Relaxed structures from a DFT study of atomic N adsorbed on Si-terminated CoSi2(111) precovered with 5.4 SiCl per nm²

They can include metastable forms and reference structures, such as a clean host or a free molecule. Learned potentials proposed many of the starting structures, and made any amorphous part.

A slab (Cl6Co36NSi78), relaxed in rev-vdW-DF2 with the first 54 atoms held:
121
Lattice="11.3475 0 0 -5.6737 9.8272 0 0 0 27.5" pbc="T T F"
Si 0 2.184 6
Si 3.783 2.184 6
Si 7.565 2.184 6
Si -1.891 5.46 6
Si 1.891 5.46 6
Si 5.674 5.46 6
Si -3.782 8.735 6
Si 0 8.735 6
Si 3.783 8.735 6
Co 1.891 1.092 6.772
Co 5.674 1.092 6.772
Co 9.456 1.092 6.772
Co 0 4.368 6.772
Co 3.783 4.368 6.772
Co 7.565 4.368 6.772
Co -1.891 7.643 6.772
Co 1.891 7.643 6.772
Co 5.674 7.643 6.772
Si 0 0 7.544
Si 3.783 0 7.544
Si 7.565 0 7.544
Si -1.891 3.276 7.544
Si 1.891 3.276 7.544
Si 5.674 3.276 7.544
Si -3.783 6.552 7.544
Si 0 6.552 7.544
Si 3.783 6.552 7.544
Si 1.891 1.092 9.088
Si 5.674 1.092 9.088
Si 9.456 1.092 9.088
Si 0 4.368 9.088
Si 3.783 4.368 9.088
Si 7.565 4.368 9.088
Si -1.891 7.643 9.088
Si 1.891 7.643 9.088
Si 5.674 7.643 9.088
Co 0 0 9.861
Co 3.783 0 9.861
Co 7.565 0 9.861
Co -1.891 3.276 9.861
Co 1.891 3.276 9.861
Co 5.674 3.276 9.861
Co -3.783 6.552 9.861
Co 0 6.552 9.861
Co 3.783 6.552 9.861
Si 0 2.184 10.633
Si 3.783 2.184 10.633
Si 7.565 2.184 10.633
Si -1.891 5.46 10.633
Si 1.891 5.46 10.633
Si 5.674 5.46 10.633
Si -3.782 8.735 10.633
Si 0 8.735 10.633
Si 3.783 8.735 10.633
Si 3.788 0.001 12.173
Si 7.59 0.006 12.18
Si -1.892 3.278 12.178
Si 1.913 3.266 12.179
Si 5.693 3.267 12.18
Si 3.823 6.549 12.191
Si 0.015 6.555 12.181
Si 7.544 6.555 12.175
Si -5.662 9.826 12.166
Co 0.008 2.175 12.93
Co -1.912 5.479 12.914
Co 1.93 5.453 12.918
Co 0.014 8.745 12.94
Co 3.799 2.176 12.958
Co 7.59 2.18 12.99
Co 5.69 5.431 13.009
Co -3.785 8.737 12.962
Co 3.811 8.743 12.961
Si 0 4.39 13.641
Si 1.899 1.094 13.727
Si 5.693 1.102 13.732
Si 1.91 7.637 13.692
Si 5.683 7.63 13.74
Si -1.891 7.657 13.702
Si 9.477 1.09 13.755
Si 3.78 4.351 13.768
Si 7.593 4.355 13.769
Si 0.02 2.225 15.181
Si 3.786 2.193 15.234
Si 1.904 5.446 15.211
Si -1.909 5.508 15.186
Si 3.805 8.73 15.242
Si -3.799 8.757 15.234
Si 0.004 8.758 15.207
Si 7.591 2.189 15.286
Si 5.654 5.413 15.299
Co -0.046 4.527 15.898
Co 1.914 7.643 16.008
Co 1.884 1.146 16.126
Co 5.678 1.093 16.108
Co 5.667 7.602 16.133
Co -1.903 7.687 16.089
Co 9.512 1.117 16.163
Co 3.689 4.324 16.151
Co 7.664 4.353 16.197
Si 0.024 6.652 16.578
Si 11.33 0.003 16.7
Si 3.814 0.056 16.683
Si 3.732 6.524 16.692
Si 7.584 6.502 16.712
Si 1.906 9.736 16.715
Si 5.621 3.339 16.796
Si 1.65 3.302 16.96
Si -1.459 3.225 17.101
N 0.118 3.689 17.752
Si 1.897 0.371 18.227
Si 6.314 1.458 18.211
Si -2.519 8.024 18.21
Si 6.324 7.999 18.233
Si 8.803 1.326 18.267
Si 7.702 3.573 18.265
Cl -1.695 7.53 20.028
Cl 9.491 0.78 20.124
Cl 5.565 0.998 20.071
Cl 1.87 1.245 20.087
Cl 7.59 4.396 20.149
Cl 5.587 7.504 20.087

A slab (Cl6Co36NSi78), relaxed in rev-vdW-DF2 with the first 54 atoms held:
121
Lattice="11.3475 0 0 -5.6737 9.8272 0 0 0 27.5" pbc="T T F"
Si 0 2.184 6
Si 3.783 2.184 6
Si 7.565 2.184 6
Si -1.891 5.46 6
Si 1.891 5.46 6
Si 5.674 5.46 6
Si -3.782 8.735 6
Si 0 8.735 6
Si 3.783 8.735 6
Co 1.891 1.092 6.772
Co 5.674 1.092 6.772
Co 9.456 1.092 6.772
Co 0 4.368 6.772
Co 3.783 4.368 6.772
Co 7.565 4.368 6.772
Co -1.891 7.643 6.772
Co 1.891 7.643 6.772
Co 5.674 7.643 6.772
Si 0 0 7.544
Si 3.783 0 7.544
Si 7.565 0 7.544
Si -1.891 3.276 7.544
Si 1.891 3.276 7.544
Si 5.674 3.276 7.544
Si -3.783 6.552 7.544
Si 0 6.552 7.544
Si 3.783 6.552 7.544
Si 1.891 1.092 9.088
Si 5.674 1.092 9.088
Si 9.456 1.092 9.088
Si 0 4.368 9.088
Si 3.783 4.368 9.088
Si 7.565 4.368 9.088
Si -1.891 7.643 9.088
Si 1.891 7.643 9.088
Si 5.674 7.643 9.088
Co 0 0 9.861
Co 3.783 0 9.861
Co 7.565 0 9.861
Co -1.891 3.276 9.861
Co 1.891 3.276 9.861
Co 5.674 3.276 9.861
Co -3.783 6.552 9.861
Co 0 6.552 9.861
Co 3.783 6.552 9.861
Si 0 2.184 10.633
Si 3.783 2.184 10.633
Si 7.565 2.184 10.633
Si -1.891 5.46 10.633
Si 1.891 5.46 10.633
Si 5.674 5.46 10.633
Si -3.782 8.735 10.633
Si 0 8.735 10.633
Si 3.783 8.735 10.633
Si 1.898 3.272 12.172
Si 5.707 3.27 12.177
Si 9.463 3.259 12.179
Si 0.026 6.555 12.186
Si 3.787 6.569 12.177
Si 7.531 6.555 12.18
Si -1.877 9.807 12.179
Si 1.913 9.817 12.179
Si 5.663 9.81 12.168
Co 0.011 2.155 12.942
Co 3.81 2.176 12.89
Co -1.908 5.47 12.889
Co 7.59 2.163 12.985
Co 1.923 5.45 12.969
Co 5.648 5.446 12.982
Co -3.794 8.737 12.953
Co 0.02 8.739 12.974
Co 3.791 8.741 13.002
Si -0.016 4.376 13.646
Si 1.898 1.087 13.723
Si 7.574 4.365 13.708
Si -1.889 7.637 13.704
Si 1.904 7.634 13.746
Si 5.665 7.639 13.742
Si 5.716 1.085 13.769
Si 9.473 1.09 13.778
Si 3.771 4.353 13.767
Si 3.807 2.161 15.06
Si 0.028 2.199 15.199
Si -1.928 5.485 15.18
Si -3.818 8.762 15.227
Si 7.632 2.236 15.307
Si 1.887 5.408 15.27
Si 5.607 5.448 15.263
Si 0.003 8.715 15.267
Si 3.777 8.777 15.296
Co -0.084 4.439 15.891
Co 7.51 4.448 16.04
Co -1.944 7.684 16.033
Co 1.987 1.153 16.129
Co 1.895 7.624 16.126
Co 5.649 7.627 16.131
Co 5.618 1.13 16.16
Co 9.524 1.171 16.217
Co 3.717 4.202 16.233
Si -1.89 9.761 16.64
Si 5.763 3.317 16.671
Si -3.793 6.593 16.665
Si -0.016 6.557 16.714
Si 0.126 0.045 16.771
Si 7.51 0.065 16.773
Si 3.763 6.398 16.794
Si 1.666 3.299 16.853
Si -1.261 3.104 17.44
Si 3.789 2.171 17.586
N 0.311 3.706 17.84
Si 8.419 4.607 18.137
Si -1.802 6.745 18.21
Si 2.512 7.977 18.228
Si 5.028 7.997 18.236
Si 9.469 0.323 18.269
Cl 3.753 2.136 19.661
Cl 7.357 4.209 19.885
Cl -1.908 7.921 19.915
Cl 1.764 7.55 20.09
Cl 5.776 7.531 20.089
Cl 9.454 1.101 20.177

A slab (Cl6Co36NSi78), relaxed in rev-vdW-DF2 with the first 54 atoms held:
121
Lattice="11.3475 0 0 -5.6737 9.8272 0 0 0 27.5" pbc="T T F"
Si 0 2.184 6
Si 3.783 2.184 6
Si 7.565 2.184 6
Si -1.891 5.46 6
Si 1.891 5.46 6
Si 5.674 5.46 6
Si -3.782 8.735 6
Si 0 8.735 6
Si 3.783 8.735 6
Co 1.891 1.092 6.772
Co 5.674 1.092 6.772
Co 9.456 1.092 6.772
Co 0 4.368 6.772
Co 3.783 4.368 6.772
Co 7.565 4.368 6.772
Co -1.891 7.643 6.772
Co 1.891 7.643 6.772
Co 5.674 7.643 6.772
Si 0 0 7.544
Si 3.783 0 7.544
Si 7.565 0 7.544
Si -1.891 3.276 7.544
Si 1.891 3.276 7.544
Si 5.674 3.276 7.544
Si -3.783 6.552 7.544
Si 0 6.552 7.544
Si 3.783 6.552 7.544
Si 1.891 1.092 9.088
Si 5.674 1.092 9.088
Si 9.456 1.092 9.088
Si 0 4.368 9.088
Si 3.783 4.368 9.088
Si 7.565 4.368 9.088
Si -1.891 7.643 9.088
Si 1.891 7.643 9.088
Si 5.674 7.643 9.088
Co 0 0 9.861
Co 3.783 0 9.861
Co 7.565 0 9.861
Co -1.891 3.276 9.861
Co 1.891 3.276 9.861
Co 5.674 3.276 9.861
Co -3.783 6.552 9.861
Co 0 6.552 9.861
Co 3.783 6.552 9.861
Si 0 2.184 10.633
Si 3.783 2.184 10.633
Si 7.565 2.184 10.633
Si -1.891 5.46 10.633
Si 1.891 5.46 10.633
Si 5.674 5.46 10.633
Si -3.782 8.735 10.633
Si 0 8.735 10.633
Si 3.783 8.735 10.633
Si 1.916 3.28 12.175
Si 5.68 3.269 12.17
Si 9.447 3.275 12.175
Si 3.822 6.544 12.175
Si 7.541 6.544 12.179
Si 0.007 6.553 12.18
Si -1.889 9.821 12.181
Si 1.899 9.817 12.18
Si 5.68 9.812 12.176
Co 0.008 2.174 12.891
Co -1.92 5.465 12.937
Co 1.937 5.47 12.936
Co 3.795 2.184 12.958
Co 7.564 2.179 12.957
Co 5.68 5.423 13.033
Co -3.788 8.726 12.956
Co 0.003 8.732 12.975
Co 3.799 8.725 12.956
Si 0.007 4.383 13.623
Si 1.89 1.092 13.709
Si 5.676 1.097 13.741
Si 9.464 1.092 13.707
Si -1.901 7.638 13.723
Si 1.904 7.642 13.724
Si 5.676 7.626 13.739
Si 3.77 4.347 13.774
Si 7.583 4.345 13.772
Si -0.002 2.22 15.141
Si 3.763 2.177 15.235
Si 7.572 2.175 15.234
Si -1.922 5.446 15.221
Si 1.911 5.448 15.217
Si -3.82 8.759 15.238
Si -0.007 8.766 15.247
Si 3.81 8.757 15.236
Si 5.668 5.389 15.309
Co -0.004 4.505 15.869
Co 1.851 1.132 16.044
Co 9.485 1.132 16.04
Co 5.666 1.106 16.132
Co 5.666 7.613 16.138
Co -1.942 7.668 16.105
Co 1.927 7.672 16.108
Co 3.643 4.282 16.264
Co 7.682 4.283 16.259
Si -0.008 6.573 16.598
Si -0.008 0.037 16.675
Si 3.664 0.065 16.744
Si 7.67 0.07 16.745
Si -3.744 6.546 16.717
Si 3.729 6.545 16.716
Si 5.663 3.237 16.764
Si -1.559 3.18 16.999
Si 1.53 3.177 17.005
N -0.018 3.668 17.723
Si 5.664 0.334 18.215
Si -1.268 8.005 18.194
Si 1.246 8.007 18.195
Si 4.386 4.724 18.308
Si 6.94 4.724 18.306
Si 5.664 6.884 18.256
Cl 5.664 1.177 20.092
Cl -1.974 7.521 20.063
Cl 1.949 7.519 20.066
Cl 5.663 7.847 20.077
Cl 3.698 4.3 20.201
Cl 7.636 4.298 20.196

A slab (Cl6Co36NSi78), relaxed in rev-vdW-DF2 with the first 54 atoms held:
121
Lattice="11.3475 0 0 -5.6737 9.8272 0 0 0 27.5" pbc="T T F"
Si 0 2.184 6
Si 3.783 2.184 6
Si 7.565 2.184 6
Si -1.891 5.46 6
Si 1.891 5.46 6
Si 5.674 5.46 6
Si -3.782 8.735 6
Si 0 8.735 6
Si 3.783 8.735 6
Co 1.891 1.092 6.772
Co 5.674 1.092 6.772
Co 9.456 1.092 6.772
Co 0 4.368 6.772
Co 3.783 4.368 6.772
Co 7.565 4.368 6.772
Co -1.891 7.643 6.772
Co 1.891 7.643 6.772
Co 5.674 7.643 6.772
Si 0 0 7.544
Si 3.783 0 7.544
Si 7.565 0 7.544
Si -1.891 3.276 7.544
Si 1.891 3.276 7.544
Si 5.674 3.276 7.544
Si -3.783 6.552 7.544
Si 0 6.552 7.544
Si 3.783 6.552 7.544
Si 1.891 1.092 9.088
Si 5.674 1.092 9.088
Si 9.456 1.092 9.088
Si 0 4.368 9.088
Si 3.783 4.368 9.088
Si 7.565 4.368 9.088
Si -1.891 7.643 9.088
Si 1.891 7.643 9.088
Si 5.674 7.643 9.088
Co 0 0 9.861
Co 3.783 0 9.861
Co 7.565 0 9.861
Co -1.891 3.276 9.861
Co 1.891 3.276 9.861
Co 5.674 3.276 9.861
Co -3.783 6.552 9.861
Co 0 6.552 9.861
Co 3.783 6.552 9.861
Si 0 2.184 10.633
Si 3.783 2.184 10.633
Si 7.565 2.184 10.633
Si -1.891 5.46 10.633
Si 1.891 5.46 10.633
Si 5.674 5.46 10.633
Si -3.782 8.735 10.633
Si 0 8.735 10.633
Si 3.783 8.735 10.633
Si 1.882 3.274 12.178
Si 5.673 3.272 12.178
Si 9.453 3.268 12.172
Si -3.78 6.563 12.173
Si -0.012 6.555 12.172
Si 3.774 6.553 12.172
Si -1.896 9.814 12.172
Si 1.89 9.82 12.176
Si 5.675 9.816 12.18
Co 3.777 2.177 12.921
Co 1.878 5.465 12.946
Co 5.678 5.463 12.944
Co -0.005 2.181 12.955
Co 7.558 2.181 12.954
Co -1.896 5.454 12.956
Co -3.779 8.738 13.01
Co -0.005 8.736 12.959
Co 3.775 8.733 12.974
Si 1.886 1.098 13.721
Si 5.66 1.09 13.723
Si 9.453 1.091 13.717
Si -0.008 4.369 13.719
Si 3.774 4.374 13.691
Si 7.561 4.369 13.714
Si -1.889 7.635 13.729
Si 1.872 7.649 13.742
Si 5.647 7.632 13.715
Si 0.012 2.193 15.235
Si 3.775 2.219 15.173
Si 7.547 2.196 15.223
Si -1.897 5.449 15.227
Si 1.875 5.449 15.219
Si 5.657 5.454 15.22
Si 3.765 8.725 15.249
Si -3.853 8.69 15.266
Si -0.03 8.759 15.251
Co 3.767 4.367 16.016
Co 1.869 1.129 16.068
Co 5.683 1.125 16.069
Co 9.423 1.103 16.093
Co -0.003 4.358 16.114
Co 7.544 4.351 16.099
Co -1.885 7.577 16.097
Co 1.879 7.627 16.121
Co 5.659 7.634 16.132
Si 5.625 3.305 16.639
N -2.84 9.229 16.633
Si 7.486 0.031 16.714
Si 0.001 0.059 16.711
Si 9.444 3.22 16.68
Si 1.92 3.278 16.671
Si 3.766 6.444 16.746
Si 7.492 6.515 16.702
Si 0.024 6.571 16.692
Si 3.873 0.619 17.16
Si 9.413 0.373 18.199
Si -0.638 4.682 18.216
Si 8.168 4.658 18.217
Si -1.916 6.8 18.229
Si 2.505 8.012 18.212
Si 4.995 8.029 18.218
Cl 7.343 4.208 20.05
Cl -1.937 7.877 19.986
Cl 9.42 1.219 20.074
Cl 0.151 4.227 20.063
Cl 1.741 7.618 20.083
Cl 5.751 7.644 20.092

A slab (Cl6Co36Si78), relaxed in rev-vdW-DF2 with the first 54 atoms held:
120
Lattice="11.3475 0 0 -5.6737 9.8272 0 0 0 27.5" pbc="T T F"
Si 0 2.184 6
Si 3.783 2.184 6
Si 7.565 2.184 6
Si -1.891 5.46 6
Si 1.891 5.46 6
Si 5.674 5.46 6
Si -3.782 8.735 6
Si 0 8.735 6
Si 3.783 8.735 6
Co 1.891 1.092 6.772
Co 5.674 1.092 6.772
Co 9.456 1.092 6.772
Co 0 4.368 6.772
Co 3.783 4.368 6.772
Co 7.565 4.368 6.772
Co -1.891 7.643 6.772
Co 1.891 7.643 6.772
Co 5.674 7.643 6.772
Si 0 0 7.544
Si 3.783 0 7.544
Si 7.565 0 7.544
Si -1.891 3.276 7.544
Si 1.891 3.276 7.544
Si 5.674 3.276 7.544
Si -3.783 6.552 7.544
Si 0 6.552 7.544
Si 3.783 6.552 7.544
Si 1.891 1.092 9.088
Si 5.674 1.092 9.088
Si 9.456 1.092 9.088
Si 0 4.368 9.088
Si 3.783 4.368 9.088
Si 7.565 4.368 9.088
Si -1.891 7.643 9.088
Si 1.891 7.643 9.088
Si 5.674 7.643 9.088
Co 0 0 9.861
Co 3.783 0 9.861
Co 7.565 0 9.861
Co -1.891 3.276 9.861
Co 1.891 3.276 9.861
Co 5.674 3.276 9.861
Co -3.783 6.552 9.861
Co 0 6.552 9.861
Co 3.783 6.552 9.861
Si 0 2.184 10.633
Si 3.783 2.184 10.633
Si 7.565 2.184 10.633
Si -1.891 5.46 10.633
Si 1.891 5.46 10.633
Si 5.674 5.46 10.633
Si -3.782 8.735 10.633
Si 0 8.735 10.633
Si 3.783 8.735 10.633
Si 0.001 0 12.171
Si 7.566 0.006 12.18
Si 1.892 3.268 12.182
Si 5.677 3.274 12.178
Si 9.452 3.272 12.18
Si -3.781 6.553 12.174
Si -0.004 6.554 12.182
Si 3.789 6.555 12.182
Si -1.891 9.826 12.174
Co -1.895 5.46 12.949
Co 1.893 5.459 12.921
Co -0.002 8.74 12.949
Co -0.002 2.177 12.953
Co 3.784 2.176 12.951
Co 7.566 2.183 12.976
Co 5.681 5.463 12.951
Co -3.783 8.736 12.956
Co 3.788 8.741 12.953
Si 1.888 1.091 13.723
Si 5.671 1.092 13.73
Si 9.456 1.092 13.736
Si 0.001 4.37 13.705
Si 3.779 4.37 13.705
Si 7.564 4.371 13.729
Si -1.896 7.647 13.716
Si 1.89 7.642 13.705
Si 5.674 7.647 13.723
Si 0.002 2.202 15.231
Si 3.756 2.203 15.23
Si -1.885 5.474 15.227
Si 1.881 5.466 15.205
Si 5.644 5.474 15.229
Si -3.795 8.743 15.228
Si -0.008 8.725 15.228
Si 3.768 8.725 15.231
Si 7.553 2.192 15.253
Co -0.002 4.383 16.031
Co 3.76 4.381 16.031
Co 1.878 7.638 16.031
Co 1.878 1.113 16.115
Co 5.653 1.094 16.117
Co 9.451 1.095 16.124
Co 7.554 4.388 16.114
Co -1.894 7.646 16.108
Co 5.649 7.646 16.115
Si 3.804 0.028 16.678
Si 11.301 0.027 16.68
Si -1.817 3.334 16.729
Si 1.878 3.334 16.682
Si 5.577 3.333 16.727
Si 0.029 6.535 16.678
Si 3.727 6.535 16.682
Si 7.552 6.521 16.677
Si 1.878 9.734 16.729
Si 1.878 0.366 18.219
Si 6.298 1.473 18.209
Si 8.796 1.475 18.211
Si 7.549 3.641 18.206
Si -2.537 8.017 18.215
Si 6.296 8.019 18.219
Cl 5.552 1.05 20.08
Cl 9.54 1.05 20.082
Cl 1.878 1.276 20.065
Cl 7.55 4.5 20.076
Cl -1.744 7.561 20.059
Cl 5.507 7.564 20.065
